Relaxed structures: I-42m Cu2CdSnTe4(001) on P42/mnm TiO2(110)

1 cell of Cu2CdSnTe4(001) on 2 of TiO2(110), with [100] along [001]; the film is strained by +4.4% and −4.8% in the plane and +0.5% along its normal. The learned potential PET-MAD placed the film on the substrate, for up to three pairs of terminations. DFT then relaxed up to 6 Å on each side of the interface, with the rest of the substrate held and the rest of the film rigid, and the same atoms of each slab alone.

The interface (4 Cd, 8 Cu, 48 O, 4 Sn, 16 Te and 24 Ti atoms), relaxed in r2SCAN+rVV10:
104
Lattice="5.9148 0 0 0 6.4877 0 0 0 57.6" pbc="T T F"
O 0.01 6.484 7.129
O 2.968 6.484 7.129
Ti 1.497 0.003 8.191
Ti 4.454 0.003 8.191
O 1.484 2.026 8.257
O 4.441 2.026 8.257
O 1.485 4.46 8.263
O 4.442 4.46 8.263
Ti 0.004 3.245 8.585
Ti 2.961 3.245 8.585
O 0 0.003 9.668
O 2.958 0.003 9.668
O 0 3.242 10.382
O 2.957 3.242 10.382
Ti 0.012 6.487 11.52
Ti 2.969 6.487 11.52
O 1.478 1.298 11.629
O 4.436 1.298 11.629
O 1.478 5.187 11.628
O 4.435 5.187 11.628
Ti 1.478 3.243 11.74
Ti 4.436 3.243 11.74
O 0 3.244 12.916
O 2.957 3.244 12.916
O 0 0 13.62
O 2.957 0 13.62
Ti 1.479 0 14.89
Ti 4.436 0 14.89
O 1.479 1.974 14.89
O 4.436 1.974 14.89
Ti 0 3.244 14.89
Ti 2.957 3.244 14.89
O 1.479 4.514 14.89
O 4.436 4.514 14.89
O 0 0 16.16
O 2.957 0 16.16
O 0 3.244 16.864
O 2.957 3.244 16.864
Ti 0 0 18.134
Ti 2.957 0 18.134
O 1.479 1.27 18.134
O 4.436 1.27 18.134
Ti 1.479 3.244 18.134
Ti 4.436 3.244 18.134
O 1.479 5.218 18.134
O 4.436 5.218 18.134
O 0 3.244 19.404
O 2.957 3.244 19.404
O 0 0 20.108
O 2.957 0 20.108
Ti 1.479 0.025 21.301
Ti 4.436 0.024 21.301
O 1.477 1.952 21.382
O 4.436 1.952 21.383
Ti 5.914 3.265 21.446
O 1.476 4.538 21.385
O 4.437 4.538 21.384
Ti 2.957 3.263 21.468
O 0 0.003 22.666
O 2.957 0.003 22.666
O 2.954 3.248 23.341
O 5.913 3.238 23.342
Ti 0 6.487 24.47
Ti 2.958 6.487 24.471
O 1.478 1.225 24.76
O 4.437 1.216 24.785
Ti 1.456 3.246 24.754
Ti 4.444 3.239 24.774
O 1.479 5.268 24.784
O 4.434 5.259 24.753
O 2.949 3.229 25.884
O 5.91 3.259 25.87
Cu 2.685 3.39 27.85
Te 0.975 1.679 28.408
Te 4.108 5.334 28.398
Cd 5.442 3.456 30.042
Sn 2.495 0.216 30.19
Te 3.997 1.831 31.907
Te 1.011 5.069 31.901
Cu 2.507 3.455 33.209
Cu 5.464 0.21 33.26
Te 1.034 1.858 34.576
Te 3.989 5.044 34.578
Cd 2.507 0.204 36.338
Sn 5.466 3.447 36.338
Te 3.984 1.855 38.098
Te 1.023 5.049 38.099
Cu 5.464 0.211 39.417
Cu 2.506 3.454 39.468
Te 1.032 1.8 40.785
Te 3.992 5.102 40.784
Sn 2.509 0.203 42.546
Cd 5.465 3.448 42.546
Te 3.98 1.805 44.307
Te 1.027 5.099 44.306
Cu 2.507 3.455 45.624
Cu 5.464 0.21 45.676
Te 1.033 1.844 46.983
Te 3.982 5.064 46.984
Sn 5.461 3.446 48.722
Cd 2.502 0.205 48.803
Cu 5.447 0.204 50.438
Te 3.859 2.032 50.513
Te 1.133 4.875 50.513

The strained slab of I-42m Cu2CdSnTe4(001) alone (4 Cd, 8 Cu, 4 Sn and 16 Te atoms), relaxed in r2SCAN+rVV10:
32
Lattice="5.9148 0 0 0 6.4877 0 0 0 35.84" pbc="T T F"
Te 0.906 1.646 6.839
Te 4.089 5.28 6.839
Cu 2.5 3.461 6.929
Sn 2.49 0.211 8.641
Cd 5.445 3.455 8.563
Te 3.974 1.823 10.377
Te 1.004 5.087 10.377
Cu 5.448 0.212 11.738
Cu 2.491 3.457 11.687
Te 1.018 1.861 13.054
Te 3.973 5.046 13.055
Cd 2.491 0.207 14.816
Sn 5.45 3.449 14.816
Te 3.968 1.858 16.576
Te 1.007 5.051 16.577
Cu 5.448 0.214 17.895
Cu 2.49 3.456 17.946
Te 1.016 1.802 19.263
Te 3.976 5.105 19.262
Sn 2.493 0.206 21.024
Cd 5.449 3.451 21.024
Te 3.965 1.807 22.785
Te 1.011 5.102 22.784
Cu 2.491 3.457 24.102
Cu 5.448 0.212 24.154
Te 1.017 1.847 25.461
Te 3.966 5.066 25.462
Sn 5.445 3.448 27.2
Cd 2.486 0.208 27.281
Cu 5.431 0.207 28.916
Te 3.843 2.035 28.99
Te 1.117 4.878 28.991
